Relaxed structures from a DFT study of O on N's site at the threading screw (c-type) dislocation in GaN (P63mc)

They can include metastable forms and reference structures, such as a clean host or a free molecule. Learned potentials proposed many of the starting structures, and made any amorphous part.

The defect in the dipole's cell (Ga336N335O, net moment 1 μB), relaxed in r2SCAN:
672
Lattice="17.5781 -19.2567 2.5678 20.6375 19.2567 -2.5087 0 0 10.3674" pbc="T T T"
N 16.969 10.526 -1.351
N 15.38 13.291 -1.415
N 23.315 10.561 -1.3
N 24.894 13.332 -1.29
N 20.143 10.546 -1.248
N 18.549 13.304 -1.204
N 21.721 13.323 -1.166
N 20.11 16.084 -0.961
N 23.286 16.096 -0.995
Ga 13.751 8.69 -0.928
Ga 26.523 8.732 -0.872
Ga 15.347 11.443 -0.817
Ga 15.346 5.943 -0.664
Ga 24.93 5.984 -0.66
Ga 16.943 8.695 -0.691
Ga 23.332 8.726 -0.66
Ga 24.924 11.48 -0.727
Ga 20.139 8.712 -0.599
Ga 18.538 11.451 -0.629
Ga 21.731 11.469 -0.6
Ga 16.934 14.197 -0.594
Ga 18.545 5.958 -0.51
Ga 21.739 5.974 -0.506
Ga 20.124 14.211 -0.472
Ga 23.318 14.224 -0.512
N 4.239 3.239 -0.251
Ga 16.957 3.21 -0.328
Ga 20.151 3.222 -0.275
Ga 23.337 3.24 -0.335
Ga 18.507 16.957 -0.263
Ga 21.696 16.966 -0.233
Ga 12.196 0.462 0.02
Ga 15.388 0.467 -0.008
Ga 18.574 0.47 0.006
Ga 21.749 0.482 0.016
Ga 24.901 0.512 -0.007
N 32.807 3.302 0.042
N 7.489 3.227 0.057
N 9.258 0.389 0.234
Ga 2.621 2.288 0.231
Ga 23.388 -2.265 0.38
Ga 5.82 2.286 0.352
Ga 34.417 2.282 0.397
N 28.246 -3.184 0.463
Ga 13.826 -2.279 0.485
N 9.049 5.944 0.498
N 31.224 6.001 0.519
Ga 26.569 -2.241 0.603
N 29.524 3.306 0.735
N 10.618 8.695 0.686
Ga 24.981 -5.021 0.775
N 8.944 -3.139 0.78
N 10.736 3.209 0.804
N 29.651 8.752 0.759
N 7.428 -5.919 0.926
Ga 12.244 -5.016 0.915
Ga 10.632 -2.239 0.941
Ga 9.046 2.383 0.87
Ga 31.251 2.505 0.916
Ga 7.389 5.028 0.87
Ga 32.888 5.088 0.891
N 12.221 5.937 0.965
N 28.036 6.01 0.958
N 13.793 8.687 1.028
Ga 26.566 -7.794 1.07
N 31.37 -3.173 1.103
Ga 8.984 7.772 1.143
N 26.474 8.752 1.082
N 15.392 11.43 1.136
Ga 10.65 -7.761 1.154
Ga 28.151 -5.013 1.169
N 24.894 11.505 1.228
N 5.808 -3.159 1.316
N 15.373 5.913 1.293
N 24.9 5.962 1.295
N 16.966 8.679 1.262
N 23.312 8.724 1.293
N 18.555 11.455 1.324
Ga 29.739 -7.801 1.429
Ga 9.061 -4.977 1.369
N 13.801 3.132 1.434
N 26.491 3.185 1.366
Ga 10.581 5.019 1.386
Ga 29.681 5.107 1.379
N 18.555 5.928 1.444
N 21.732 5.946 1.448
N 20.14 8.701 1.354
N 21.725 11.48 1.354
N 16.98 14.212 1.358
N 23.305 14.256 1.442
Ga 7.476 -7.763 1.509
N 34.518 -3.183 1.489
Ga 29.737 -2.201 1.511
Ga 12.163 7.779 1.527
N 20.137 14.235 1.482
N 16.975 3.162 1.629
N 23.336 3.184 1.622
Ga 28.102 7.837 1.572
Ga 13.757 10.526 1.631
Ga 31.325 -5.044 1.65
N 7.156 -0.368 1.663
N 28.254 0.384 1.71
N 20.158 3.176 1.681
Ga 26.517 10.582 1.727
N 18.549 16.993 1.69
N 21.71 17.004 1.721
Ga 5.873 -5.026 1.787
N 1.009 -0.407 1.847
N 4.154 -0.388 1.804
N 32.846 -0.389 1.803
Ga 26.525 5.068 1.843
Ga 15.348 7.775 1.831
Ga 15.37 13.246 1.816
Ga 7.392 -2.249 1.89
N 36.046 -0.406 1.9
N 15.416 0.394 1.948
Ga 28.128 2.325 1.889
Ga 13.752 5.023 1.863
Ga 24.928 7.817 1.861
Ga 16.952 10.518 1.88
Ga 23.332 10.562 1.929
Ga 24.925 13.326 1.938
N 29.538 -0.269 2.033
N 12.25 0.288 1.975
N 18.594 0.417 1.962
N 21.782 0.424 1.973
N 24.984 0.417 1.957
Ga 18.546 7.785 1.993
Ga 21.74 7.803 2.004
Ga 20.142 10.541 1.982
Ga 18.546 13.277 2.025
Ga 32.896 -2.306 2.114
Ga 12.23 2.218 2.051
Ga 16.952 5.037 2.094
Ga 23.339 5.06 2.094
Ga 21.732 13.302 2.063
Ga 4.242 -2.277 2.185
N 2.609 2.352 2.187
Ga 20.148 5.048 2.164
Ga 23.317 16.06 2.232
N 15.375 -16.03 2.319
N 18.597 -16.024 2.253
N 17.02 -2.335 2.28
N 20.214 -2.325 2.261
N 23.418 -2.323 2.339
Ga 8.801 0.344 2.309
Ga 15.383 2.286 2.315
Ga 24.944 2.317 2.294
N 5.797 2.38 2.301
Ga 20.125 16.04 2.266
N 13.838 -2.358 2.436
Ga 18.568 2.298 2.397
Ga 21.756 2.308 2.4
N 34.41 2.359 2.359
N 16.996 -13.287 2.511
N 20.206 -13.286 2.512
N 18.617 -5.067 2.486
N 21.815 -5.063 2.531
N 18.607 -10.547 2.61
N 17.015 -7.805 2.635
N 20.214 -7.806 2.617
N 15.422 -5.074 2.589
N 26.651 -2.34 2.582
Ga 2.59 0.462 2.586
Ga 5.709 0.475 2.583
Ga 31.329 0.636 2.562
N 13.802 -13.255 2.673
N 23.42 -13.293 2.689
N 15.409 -10.536 2.694
N 21.813 -10.548 2.683
N 25.012 -5.053 2.73
Ga 17.009 -0.452 2.7
Ga 20.189 -0.445 2.703
Ga 23.379 -0.432 2.73
Ga 26.582 -0.428 2.747
Ga 34.454 0.446 2.657
Ga 37.639 0.453 2.658
Ga 16.999 -16.973 2.803
N 13.815 -7.805 2.805
N 23.414 -7.804 2.75
Ga 13.847 -0.457 2.753
N 8.96 2.27 2.826
N 7.418 5.057 2.823
N 32.855 5.123 2.847
N 25.014 -10.558 2.911
N 12.202 -10.518 2.93
N 12.233 -5.083 2.867
N 10.678 -2.418 2.901
N 31.181 2.569 2.869
N 26.601 -7.808 3.025
Ga 18.62 -3.198 2.979
Ga 21.807 -3.19 3.012
Ga 4.194 3.211 2.975
Ga 15.412 -14.222 3.139
Ga 18.601 -14.222 3.063
Ga 21.787 -14.222 3.147
N 10.609 -7.758 3.111
N 28.202 -5.073 3.126
Ga 15.446 -3.205 3.07
Ga 10.715 -0.531 3.107
N 9.029 7.76 3.101
Ga 17.015 -11.468 3.245
Ga 20.199 -11.467 3.241
Ga 17.031 -5.954 3.207
Ga 20.211 -5.951 3.181
Ga 25.006 -3.17 3.179
Ga 18.615 -8.71 3.26
Ga 21.797 -8.709 3.321
Ga 23.392 -5.945 3.305
N 9.008 -4.983 3.33
Ga 7.372 3.177 3.269
Ga 32.891 3.257 3.311
N 10.626 4.967 3.348
N 29.612 5.101 3.333
Ga 23.381 -11.472 3.399
Ga 13.836 -11.442 3.406
Ga 15.435 -8.707 3.351
N 29.786 -7.81 3.386
Ga 13.855 -5.964 3.391
Ga 12.303 -3.233 3.368
Ga 24.973 -8.718 3.53
N 7.43 -7.742 3.466
N 29.93 -2.48 3.454
N 12.204 7.744 3.486
N 28.06 7.827 3.528
Ga 12.241 -8.687 3.585
Ga 26.557 -5.96 3.59
N 31.417 -5.098 3.6
N 13.792 10.516 3.587
Ga 10.65 -11.434 3.71
Ga 10.655 -5.922 3.735
N 5.841 -4.974 3.745
Ga 28.195 -3.24 3.68
Ga 8.977 5.919 3.722
Ga 31.287 5.978 3.743
N 26.484 10.58 3.683
N 7.425 -2.167 3.848
N 27.972 2.279 3.837
N 13.797 4.981 3.82
N 26.464 5.054 3.799
N 15.379 7.756 3.786
N 24.897 7.809 3.816
N 16.97 10.524 3.833
N 15.385 13.283 3.768
Ga 9.061 -8.676 3.917
Ga 28.15 -8.723 3.857
N 18.557 7.773 3.946
Ga 10.572 8.689 3.913
N 20.144 10.544 3.935
N 23.314 10.564 3.884
N 24.893 13.336 3.894
Ga 29.751 -5.978 4.009
Ga 9.077 -3.157 3.984
N 12.242 2.176 3.996
Ga 10.563 3.134 3.997
Ga 29.624 3.276 3.953
N 16.97 5.008 4.048
N 23.31 5.039 4.047
N 21.729 7.792 3.957
Ga 29.7 8.74 3.986
N 18.554 13.298 3.978
N 21.722 13.322 4.017
N 32.998 -2.283 4.054
N 4.25 -2.23 4.141
Ga 29.758 -0.681 4.086
N 20.144 5.024 4.117
Ga 7.475 -5.919 4.153
N 24.881 2.285 4.247
Ga 12.154 5.925 4.192
Ga 28.095 6.009 4.199
N 20.115 16.08 4.223
N 23.288 16.096 4.189
N 15.386 2.246 4.269
Ga 13.751 8.688 4.256
Ga 26.514 8.747 4.314
Ga 31.398 -3.315 4.354
N 18.564 2.264 4.351
N 21.734 2.274 4.353
Ga 15.348 11.438 4.367
Ga 5.891 -3.17 4.541
N 2.638 0.502 4.538
N 5.843 0.536 4.516
Ga 15.346 5.943 4.52
Ga 24.921 5.992 4.524
Ga 16.943 8.694 4.492
Ga 23.329 8.73 4.524
Ga 24.921 11.485 4.458
N 31.334 0.409 4.571
N 34.503 0.488 4.61
N 37.668 0.492 4.613
Ga 26.507 3.261 4.596
Ga 20.138 8.711 4.584
Ga 18.54 11.448 4.554
Ga 21.731 11.469 4.584
Ga 16.941 14.187 4.586
Ga 34.53 -3.244 4.713
N 13.778 -0.505 4.71
N 16.981 -0.489 4.655
N 20.164 -0.482 4.657
N 23.322 -0.479 4.683
N 26.409 -0.481 4.705
Ga 13.744 3.196 4.657
Ga 18.544 5.958 4.673
Ga 21.735 5.976 4.678
Ga 20.126 14.209 4.712
Ga 23.318 14.226 4.672
N 16.99 -16.914 4.76
N 18.603 -3.224 4.934
Ga 7.501 -0.401 4.902
Ga 28.023 0.51 4.91
N 4.243 3.239 4.932
Ga 16.956 3.21 4.856
Ga 20.148 3.222 4.909
Ga 23.329 3.243 4.85
Ga 18.514 16.95 4.922
N 18.598 -14.174 5.018
N 15.395 -3.227 5.026
N 21.808 -3.223 4.968
Ga 32.905 -0.519 5.006
Ga 4.251 -0.447 5.037
Ga 21.698 16.966 4.951
N 15.399 -14.175 5.095
N 21.795 -14.168 5.1
N 20.214 -5.963 5.136
N 25.017 -3.222 5.14
Ga 1.05 -0.461 5.075
Ga 36.081 -0.478 5.127
N 10.462 -0.402 5.088
N 17.004 -11.439 5.199
N 20.206 -11.439 5.194
N 18.61 -8.701 5.213
N 17.008 -5.961 5.162
Ga 12.197 0.462 5.203
Ga 15.387 0.467 5.176
Ga 18.572 0.47 5.19
Ga 21.744 0.482 5.2
Ga 24.888 0.514 5.178
N 7.49 3.226 5.241
N 15.407 -8.693 5.305
N 21.814 -8.707 5.275
N 13.798 -5.953 5.347
N 23.419 -5.967 5.261
N 12.167 -3.198 5.332
N 32.845 3.238 5.257
N 23.407 -11.454 5.353
N 13.808 -11.419 5.36
N 9.259 0.389 5.418
Ga 2.627 2.288 5.414
Ga 15.403 -16.058 5.537
Ga 18.591 -16.05 5.479
N 12.2 -8.685 5.541
N 25.012 -8.727 5.487
N 26.612 -5.974 5.549
Ga 17.011 -2.281 5.509
Ga 20.199 -2.278 5.489
Ga 5.822 2.285 5.536
N 28.234 -3.203 5.637
Ga 23.385 -2.265 5.562
Ga 34.474 2.255 5.584
Ga 17.009 -13.3 5.74
Ga 20.19 -13.297 5.741
N 10.607 -11.435 5.667
N 10.59 -5.922 5.694
Ga 18.614 -5.031 5.716
Ga 13.826 -2.279 5.668
N 9.049 5.942 5.681
N 31.237 5.977 5.699
Ga 18.607 -10.542 5.84
N 28.197 -8.738 5.814
Ga 20.205 -7.787 5.847
Ga 15.429 -5.031 5.819
Ga 21.8 -5.03 5.759
Ga 26.562 -2.245 5.785
Ga 31.28 2.266 5.839
Ga 13.843 -13.272 5.908
Ga 23.372 -13.306 5.915
Ga 15.43 -10.532 5.927
Ga 21.791 -10.545 5.912
N 9.019 -8.681 5.874
Ga 17.022 -7.783 5.866
N 29.605 3.217 5.899
N 10.618 8.691 5.87
N 29.658 8.74 5.943
Ga 13.836 -7.779 6.036
Ga 23.389 -7.79 5.979
N 29.793 -5.97 5.967
Ga 24.979 -5.024 5.957
N 8.944 -3.137 5.963
N 10.736 3.208 5.988
Ga 24.975 -10.562 6.138
N 7.427 -5.914 6.11
Ga 12.244 -5.014 6.099
Ga 10.633 -2.238 6.125
Ga 9.047 2.383 6.054
Ga 7.389 5.027 6.054
Ga 32.884 5.041 6.077
N 12.221 5.935 6.149
Ga 12.241 -10.525 6.159
N 28.073 5.971 6.154
N 13.793 8.684 6.212
Ga 10.65 -7.756 6.338
Ga 26.563 -7.799 6.252
Ga 28.142 -5.032 6.347
N 31.389 -3.192 6.285
Ga 8.983 7.77 6.327
N 26.487 8.737 6.269
N 15.393 11.422 6.32
N 16.967 8.676 6.446
N 24.899 11.5 6.413
N 5.809 -3.158 6.5
N 15.374 5.912 6.477
N 24.911 5.954 6.48
N 20.143 8.698 6.538
N 23.317 8.72 6.478
N 18.559 11.448 6.507
N 21.727 11.478 6.538
N 16.988 14.19 6.539
Ga 29.74 -7.805 6.612
Ga 9.061 -4.975 6.553
N 13.801 3.132 6.618
N 26.516 3.168 6.554
Ga 10.581 5.018 6.57
Ga 29.722 5.033 6.55
N 18.556 5.926 6.628
N 21.736 5.943 6.632
N 23.307 14.255 6.626
Ga 7.475 -7.758 6.693
N 34.534 -3.198 6.667
Ga 29.711 -2.282 6.653
Ga 12.163 7.777 6.711
N 20.138 14.234 6.666
Ga 31.33 -5.056 6.838
N 7.158 -0.367 6.847
N 16.976 3.161 6.813
N 23.343 3.181 6.807
Ga 28.117 7.813 6.755
Ga 13.757 10.522 6.815
N 28.239 0.353 6.884
N 20.16 3.175 6.865
Ga 26.522 10.573 6.911
N 18.543 16.991 6.877
N 21.708 17.004 6.905
Ga 5.872 -5.024 6.971
N 1.015 -0.408 7.031
N 4.157 -0.387 6.987
N 32.911 -0.424 6.967
Ga 13.752 5.022 7.047
Ga 26.538 5.054 7.026
Ga 15.349 7.773 7.015
Ga 24.934 7.811 7.045
Ga 15.373 13.237 7
Ga 7.393 -2.248 7.074
N 36.062 -0.416 7.088
N 15.416 0.393 7.132
N 18.593 0.417 7.146
N 24.981 0.412 7.142
Ga 28.159 2.295 7.061
Ga 16.954 10.514 7.064
Ga 23.335 10.56 7.114
Ga 24.926 13.323 7.122
N 29.51 -0.349 7.195
N 12.25 0.287 7.159
N 21.78 0.424 7.157
Ga 12.23 2.217 7.236
Ga 18.548 7.783 7.177
Ga 21.743 7.8 7.188
Ga 20.145 10.537 7.167
Ga 18.551 13.268 7.21
Ga 21.733 13.301 7.247
Ga 32.918 -2.33 7.287
Ga 16.953 5.036 7.278
Ga 20.151 5.047 7.348
Ga 23.344 5.057 7.278
N 18.605 -16.022 7.435
Ga 4.243 -2.276 7.369
N 20.211 -2.326 7.445
N 2.612 2.352 7.371
Ga 23.316 16.06 7.416
N 15.397 -16.025 7.495
N 17.019 -2.335 7.464
N 23.413 -2.324 7.522
Ga 8.802 0.344 7.493
Ga 15.383 2.286 7.499
Ga 24.952 2.313 7.478
N 34.442 2.333 7.545
N 5.799 2.381 7.486
Ga 20.124 16.041 7.451
N 13.838 -2.359 7.62
Ga 18.569 2.298 7.581
Ga 21.76 2.307 7.584
N 16.999 -13.286 7.695
N 20.208 -13.285 7.696
N 18.615 -5.068 7.67
N 21.812 -5.064 7.714
Ga 31.335 0.418 7.674
N 18.607 -10.547 7.794
N 17.013 -7.807 7.819
N 20.212 -7.807 7.8
N 15.421 -5.076 7.773
N 26.641 -2.351 7.764
Ga 34.469 0.43 7.843
Ga 2.592 0.463 7.77
Ga 5.71 0.475 7.767
Ga 37.645 0.452 7.841
N 13.798 -13.275 7.863
N 23.42 -13.295 7.873
N 15.406 -10.543 7.88
N 21.812 -10.549 7.866
N 23.411 -7.807 7.934
N 25.006 -5.059 7.913
Ga 13.847 -0.458 7.937
Ga 17.009 -0.452 7.884
Ga 20.188 -0.445 7.887
Ga 23.376 -0.434 7.914
Ga 26.574 -0.436 7.931
N 31.249 2.298 7.893
Ga 17.013 -16.974 7.985
N 13.814 -7.808 7.989
N 8.961 2.271 8.011
N 7.418 5.058 8.007
N 32.842 5.066 8.025
N 25.011 -10.563 8.094
N 12.202 -10.527 8.115
N 12.233 -5.085 8.051
N 10.678 -2.419 8.085
Ga 18.603 -14.221 8.247
N 26.594 -7.823 8.208
Ga 18.619 -3.199 8.163
Ga 21.804 -3.191 8.196
Ga 4.195 3.212 8.159
Ga 15.418 -14.225 8.324
Ga 21.788 -14.223 8.33
N 10.61 -7.762 8.295
N 28.182 -5.115 8.303
Ga 15.446 -3.206 8.254
Ga 10.715 -0.532 8.291
N 9.029 7.761 8.285
Ga 17.015 -11.468 8.429
Ga 20.199 -11.467 8.425
Ga 18.614 -8.711 8.444
Ga 17.029 -5.956 8.392
Ga 20.209 -5.952 8.365
Ga 24.996 -3.175 8.362
Ga 32.855 3.175 8.44
Ga 15.432 -8.711 8.535
Ga 21.795 -8.71 8.505
Ga 23.387 -5.948 8.488
N 9.009 -4.985 8.514
Ga 7.373 3.177 8.453
N 10.626 4.967 8.531
N 29.652 5.005 8.51
Ga 13.832 -11.456 8.591
Ga 23.379 -11.475 8.583
N 29.784 -7.82 8.569
Ga 13.854 -5.966 8.575
Ga 12.302 -3.235 8.552
N 29.884 -2.598 8.581
Ga 24.968 -8.726 8.715
N 7.433 -7.747 8.65
N 12.204 7.745 8.67
N 28.074 7.795 8.71
Ga 12.24 -8.694 8.769
Ga 26.541 -5.981 8.778
N 31.417 -5.119 8.787
N 13.792 10.519 8.771
Ga 10.653 -11.455 8.893
Ga 10.655 -5.925 8.919
N 5.842 -4.975 8.929
Ga 28.152 -3.298 8.867
Ga 8.977 5.92 8.906
Ga 31.292 5.949 8.926
N 26.489 10.568 8.865
Ga 28.147 -8.728 9.04
N 7.425 -2.168 9.032
N 27.996 2.24 9.021
N 13.798 4.981 9.004
N 26.475 5.035 8.979
N 15.379 7.757 8.97
N 24.902 7.801 8.999
Ga 9.064 -8.685 9.101
Ga 29.676 3.173 9.148
N 18.558 7.774 9.13
N 21.731 7.791 9.141
Ga 10.572 8.691 9.097
Ga 29.747 -5.99 9.193
Ga 9.077 -3.159 9.168
N 33.011 -2.341 9.234
Ga 29.629 -0.837 9.187
N 12.242 2.176 9.18
Ga 10.563 3.134 9.181
N 16.971 5.008 9.232
N 23.315 5.036 9.231
Ga 29.703 8.728 9.17
Ga 7.476 -5.923 9.337
N 4.249 -2.23 9.325
N 20.147 5.024 9.301
N 24.892 2.28 9.428
Ga 12.154 5.925 9.376
Ga 28.117 5.968 9.372
Ga 31.383 -3.331 9.533
O 31.335 -0.081 9.479
N 15.386 2.246 9.453
N 18.566 2.264 9.535
N 21.739 2.274 9.537
Ga 5.891 -3.171 9.724
N 2.631 0.502 9.723
N 5.84 0.536 9.7
N 16.982 -0.489 9.839
N 20.168 -0.482 9.841
N 34.449 0.486 9.802
N 37.652 0.493 9.797
Ga 13.745 3.196 9.841
Ga 26.525 3.247 9.777
N 16.998 -16.916 9.943
Ga 34.539 -3.274 9.899
N 13.778 -0.506 9.893
N 23.33 -0.479 9.867
N 26.434 -0.475 9.891
N 18.604 -3.224 10.118
Ga 7.499 -0.401 10.086
Ga 28.057 0.514 10.115
N 18.599 -14.174 10.202
N 15.395 -3.228 10.21
N 21.81 -3.222 10.153
Ga 32.927 -0.598 10.22
Ga 4.247 -0.447 10.221
N 15.4 -14.183 10.28
N 21.796 -14.167 10.284
N 17.007 -5.963 10.346
N 20.214 -5.963 10.32
N 25.022 -3.219 10.324
Ga 1.04 -0.459 10.259
Ga 36.062 -0.472 10.31
N 10.461 -0.403 10.271
N 17.003 -11.441 10.383
N 20.205 -11.439 10.378
N 18.609 -8.702 10.397
N 23.42 -5.966 10.445
N 23.407 -11.453 10.538
N 13.802 -11.44 10.544
N 15.405 -8.699 10.489
N 21.814 -8.706 10.459
N 13.797 -5.956 10.531
N 12.167 -3.2 10.516
Ga 15.408 -16.064 10.728
Ga 18.593 -16.051 10.664
N 12.199 -8.694 10.725
N 25.013 -8.725 10.672
N 26.616 -5.968 10.737
Ga 17.011 -2.282 10.693
Ga 20.2 -2.278 10.673
N 10.608 -11.459 10.85
Ga 17.007 -13.302 10.924
Ga 20.19 -13.296 10.925
N 10.59 -5.926 10.878
Ga 18.614 -5.032 10.9
Ga 21.8 -5.029 10.944
Ga 18.606 -10.543 11.024
N 28.197 -8.737 10.998
Ga 17.02 -7.787 11.05
Ga 20.205 -7.787 11.031
Ga 15.428 -5.033 11.003
Ga 13.828 -13.3 11.085
Ga 23.373 -13.305 11.1
Ga 15.424 -10.541 11.109
Ga 21.791 -10.545 11.096
N 9.02 -8.692 11.057
Ga 13.834 -7.783 11.219
Ga 23.39 -7.789 11.163
N 29.79 -5.966 11.15
Ga 24.976 -10.56 11.323
Ga 12.239 -10.536 11.341
